Relaxed structures: Pnma NiGe(001) on Fm-3m CaS(100)

5 cells of NiGe(001) on 6 of CaS(100), with [120] along [01-3]; the film is strained by +4.9% and +1.5% in the plane and −4.0% along its normal. The learned potential PET-MAD placed the film on the substrate, for up to three pairs of terminations. DFT then relaxed up to 6 Å on each side of the interface, with the rest of the substrate held and the rest of the film rigid, and the same atoms of each slab alone.

The interface (42 Ca, 40 Ge, 40 Ni and 42 S atoms), relaxed in r2SCAN+rVV10:
164
Lattice="4.0193 8.0386 0 -8.0386 8.0386 0 0 0 43.2" pbc="T T F"
S -2.006 2.008 7.071
S -6.026 6.027 7.071
S -2.006 6.027 7.071
S 2.013 6.027 7.071
S -6.026 10.046 7.071
S -2.006 10.046 7.071
Ca -4.016 4.017 7.152
Ca 0.003 4.017 7.152
Ca -8.035 8.036 7.152
Ca -4.016 8.036 7.152
Ca 0.003 8.036 7.152
Ca -4.016 12.055 7.152
S 0 -0.001 9.945
Ca -2.007 2.009 9.911
S -4.019 4.019 9.945
S 0 4.019 9.945
Ca -6.027 6.028 9.911
Ca -2.007 6.028 9.911
Ca 2.012 6.028 9.911
S -4.019 8.038 9.945
S 0 8.038 9.945
Ca -6.027 10.047 9.911
Ca -2.007 10.047 9.911
S -4.019 12.057 9.945
Ca 0 0 12.768
S -2.01 2.01 12.768
Ca -4.019 4.019 12.768
Ca 0 4.019 12.768
S -6.029 6.029 12.768
S -2.01 6.029 12.768
S 2.01 6.029 12.768
Ca -4.019 8.039 12.768
Ca 0 8.039 12.768
S -6.029 10.048 12.768
S -2.01 10.048 12.768
Ca -4.019 12.058 12.768
S 0 0 15.61
Ca -2.01 2.01 15.61
S -4.019 4.019 15.61
S 0 4.019 15.61
Ca -6.029 6.029 15.61
Ca -2.01 6.029 15.61
Ca 2.01 6.029 15.61
S -4.019 8.039 15.61
S 0 8.039 15.61
Ca -6.029 10.048 15.61
Ca -2.01 10.048 15.61
S -4.019 12.058 15.61
Ca 0 0 18.452
S -2.01 2.01 18.452
Ca -4.019 4.019 18.452
Ca 0 4.019 18.452
S -6.029 6.029 18.452
S -2.01 6.029 18.452
S 2.01 6.029 18.452
Ca -4.019 8.039 18.452
Ca 0 8.039 18.452
S -6.029 10.048 18.452
S -2.01 10.048 18.452
Ca -4.019 12.058 18.452
Ca -1.992 2.014 21.243
S 0.012 4.025 21.302
Ca -6.015 6.05 21.314
Ca -2.036 6.017 21.268
Ca 2.041 6.015 21.323
S 0.039 8.013 21.272
S 4.017 8.037 21.343
S -4.036 8.056 21.291
Ca -6.045 10.046 21.261
Ca -1.989 10.037 21.272
S -0.004 12.049 21.312
S -4.01 12.059 21.254
S -2.05 6.002 24.011
Ca -0.015 7.997 24.043
S -1.977 10.023 24.028
Ca -3.971 11.993 24.007
S -1.987 1.988 24.052
S -6.051 10.072 24.101
Ca -0.033 4.117 24.159
S -6.03 6.118 24.185
Ca -3.968 8.062 24.158
Ca -0.073 12.054 24.248
S 2.107 5.93 24.311
Ca -3.995 16.013 24.305
Ge -1.589 1.82 26.408
Ge -6.247 10.776 26.455
Ni -5.377 13.112 26.646
Ge -3.631 6.039 26.727
Ni -6.047 6.548 26.696
Ge -2.991 12.42 26.802
Ge -0.613 7.807 26.939
Ni -0.285 3.672 27.127
Ni -3.05 8.249 27.17
Ni 0.234 9.997 27.163
Ni 0.383 1.076 27.423
Ni 1.717 7.871 27.485
Ni -4.226 10.65 27.592
Ni -0.831 12.322 27.586
Ge -5.294 8.521 27.812
Ge 0.759 5.606 27.893
Ni -1.615 5.965 27.872
Ge -4.189 14.894 27.868
Ge -2.532 3.797 27.966
Ge -1.914 10.137 27.998
Ge -4.95 12.329 29.045
Ge -5.709 5.892 29.074
Ge -0.08 2.596 29.225
Ge -2.491 7.534 29.346
Ge 0.779 9.134 29.284
Ni -0.078 6.945 29.637
Ni 3.105 8.422 29.637
Ni -5.84 10.018 29.603
Ni -2.639 11.702 29.59
Ni -3.391 5.281 29.654
Ni 1.032 4.462 30.19
Ni -4.662 7.688 30.233
Ni -3.784 14.091 30.198
Ni -2.169 2.909 30.281
Ni -1.38 9.364 30.329
Ge -1.278 5.172 30.776
Ge 1.952 6.726 30.812
Ge -6.945 8.329 30.833
Ge -3.771 9.961 30.799
Ge -0.532 11.606 30.801
Ge -3.836 6.192 31.879
Ge -0.621 7.799 31.879
Ge 2.595 9.407 31.879
Ge -6.248 11.015 31.879
Ge -3.032 12.623 31.879
Ni -0.539 3.623 32.408
Ni -6.166 6.838 32.408
Ni -2.951 8.446 32.408
Ni 0.265 10.054 32.408
Ni -5.363 13.269 32.408
Ni -1.761 6.062 33.075
Ni 1.454 7.67 33.075
Ni -7.388 9.277 33.075
Ni -4.173 10.885 33.075
Ni -0.958 12.493 33.075
Ge -2.656 3.833 33.489
Ge 0.559 5.441 33.489
Ge -5.068 8.656 33.489
Ge -1.853 10.264 33.489
Ge -4.264 15.087 33.489
Ge -0.095 2.725 34.751
Ge -5.722 5.94 34.751
Ge -2.507 7.548 34.751
Ge 0.709 9.156 34.751
Ge -4.918 12.371 34.751
Ni -3.409 5.338 35.144
Ni -0.194 6.946 35.144
Ni 3.022 8.553 35.144
Ni -5.821 10.161 35.144
Ni -2.605 11.769 35.144
Ni -2.247 3.009 35.675
Ni 0.969 4.617 35.675
Ni -4.658 7.832 35.675
Ni -1.443 9.44 35.675
Ni -3.854 14.263 35.675
Ge -1.296 5.13 36.116
Ge 1.92 6.737 36.116
Ge -6.923 8.345 36.116
Ge -3.707 9.953 36.116
Ge -0.492 11.561 36.116

The strained slab of Pnma NiGe(001) alone (40 Ge and 40 Ni atoms), relaxed in r2SCAN+rVV10:
80
Lattice="4.0193 8.0386 0 -8.0386 8.0386 0 0 0 23.04" pbc="T T F"
Ge -3.816 6.133 6.739
Ge -0.602 7.747 6.738
Ge 2.611 9.358 6.735
Ge -6.228 10.958 6.739
Ge -3.016 12.576 6.734
Ni -0.47 3.462 7.231
Ni -6.095 6.678 7.231
Ni -2.886 8.281 7.231
Ni 0.33 9.891 7.231
Ni -5.298 13.106 7.231
Ni -1.722 5.981 7.765
Ni 1.494 7.59 7.763
Ni -7.354 9.195 7.765
Ni -4.132 10.807 7.764
Ni -0.924 12.409 7.764
Ge -2.626 3.759 8.097
Ge 0.59 5.368 8.1
Ge -5.038 8.585 8.098
Ge -1.823 10.186 8.101
Ge -4.232 15.01 8.099
Ge -0.068 2.655 9.397
Ge -5.694 5.87 9.397
Ge -2.479 7.478 9.397
Ge 0.737 9.086 9.397
Ge -4.89 12.302 9.397
Ni -3.372 5.239 9.796
Ni -0.156 6.848 9.797
Ni 3.06 8.455 9.796
Ni -5.784 10.063 9.796
Ni -2.568 11.67 9.797
Ni -2.181 2.862 10.453
Ni 1.035 4.47 10.453
Ni -4.592 7.685 10.452
Ni -1.376 9.293 10.453
Ni -3.788 14.116 10.453
Ge -1.303 5.125 10.99
Ge 1.913 6.733 10.991
Ge -6.93 8.341 10.99
Ge -3.715 9.948 10.99
Ge -0.499 11.556 10.991
Ge -3.827 6.171 12.068
Ge -0.612 7.779 12.068
Ge 2.604 9.386 12.068
Ge -6.239 10.994 12.068
Ge -3.023 12.602 12.068
Ni -0.53 3.602 12.597
Ni -6.157 6.817 12.597
Ni -2.942 8.425 12.597
Ni 0.274 10.033 12.597
Ni -5.353 13.248 12.597
Ni -1.752 6.041 13.263
Ni 1.463 7.649 13.263
Ni -7.379 9.256 13.263
Ni -4.164 10.864 13.263
Ni -0.948 12.472 13.263
Ge -2.647 3.812 13.678
Ge 0.568 5.42 13.678
Ge -5.059 8.636 13.678
Ge -1.843 10.243 13.678
Ge -4.255 15.066 13.678
Ge -0.086 2.704 14.94
Ge -5.713 5.92 14.94
Ge -2.497 7.527 14.94
Ge 0.718 9.135 14.94
Ge -4.909 12.35 14.94
Ni -3.4 5.317 15.333
Ni -0.184 6.925 15.333
Ni 3.031 8.533 15.333
Ni -5.811 10.14 15.333
Ni -2.596 11.748 15.333
Ni -2.237 2.989 15.863
Ni 0.978 4.596 15.863
Ni -4.649 7.812 15.863
Ni -1.433 9.419 15.863
Ni -3.845 14.242 15.863
Ge -1.286 5.109 16.305
Ge 1.929 6.717 16.305
Ge -6.913 8.324 16.305
Ge -3.698 9.932 16.305
Ge -0.483 11.54 16.305
